Relaxed point defects in Sr3Se2Sb2AlLi (P2/m)

Each is one defect in a periodic cell, named by the atoms that it adds and removes. Nearby atoms may have rearranged, and its site needn't be the most stable one. Unless it was free, the lattice is the bulk crystal's, which may come from another functional.

One Se vacancy (Al8Li8Sb16Se15Sr24), relaxed in r2SCAN:
71
Lattice="7.8567 -8.972 0.0162 7.8567 8.972 0.0162 -18.2911 0 14.9064" pbc="T T T"
Sr 7.859 -4.487 0.018
Sr 3.929 -2.239 0.015
Sr 11.789 -2.245 0.026
Sr 0.002 0 0.002
Sr 7.867 0 0.021
Sr 3.929 2.239 0.015
Sr 11.789 2.245 0.026
Sr 7.859 4.487 0.018
Se 5.246 -4.48 1.799
Se 1.304 -2.242 1.796
Se 9.167 -2.248 1.807
Se 13.1 0 1.815
Se 1.304 2.242 1.796
Se 9.167 2.248 1.807
Se 5.246 4.48 1.799
Sr 2.606 -4.484 3.561
Sr -1.305 -2.243 3.584
Sr 6.563 -2.241 3.599
Sr 2.583 0 3.573
Sr 10.455 0 3.576
Sr -1.305 2.243 3.584
Sr 6.563 2.241 3.599
Sr 2.606 4.484 3.561
Sb -3.924 -2.243 5.616
Sb 3.937 -2.241 5.623
Sb -3.924 2.243 5.616
Sb 3.937 2.241 5.623
Sb -0.054 -4.489 5.721
Sb -0.054 0 5.723
Sb 7.807 0 5.738
Sb -0.054 4.489 5.721
Al -2.622 -4.486 6.507
Li 1.306 -2.245 6.548
Al -2.623 0 6.508
Al 5.24 0 6.518
Li 1.306 2.245 6.548
Al -2.622 4.486 6.507
Li 1.304 -6.731 6.553
Li 1.304 6.731 6.553
Li -3.877 -6.729 8.389
Al 0.048 -4.486 8.434
Li -3.88 -2.244 8.394
Al -7.807 0 8.42
Al 0.046 0 8.436
Li -3.88 2.244 8.394
Al 0.048 4.486 8.434
Li -3.877 6.729 8.389
Sb -2.521 -4.486 9.217
Sb -10.376 0 9.199
Sb -2.523 0 9.218
Sb -2.521 4.486 9.217
Sb -6.509 -2.245 9.314
Sb 1.349 -2.242 9.325
Sb -6.509 2.245 9.314
Sb 1.349 2.242 9.325
Sr -9.13 -2.244 11.342
Sr -9.13 2.244 11.342
Sr -5.177 -4.488 11.381
Sr -1.273 -2.243 11.357
Sr -13.034 0 11.368
Sr -5.178 0 11.381
Sr -1.273 2.243 11.357
Sr -5.177 4.488 11.381
Se -7.814 -4.495 13.148
Se -11.736 -2.24 13.142
Se -3.879 -2.243 13.148
Se -15.674 0 13.129
Se -7.823 0 13.147
Se -11.736 2.24 13.142
Se -3.879 2.243 13.148
Se -7.814 4.495 13.148
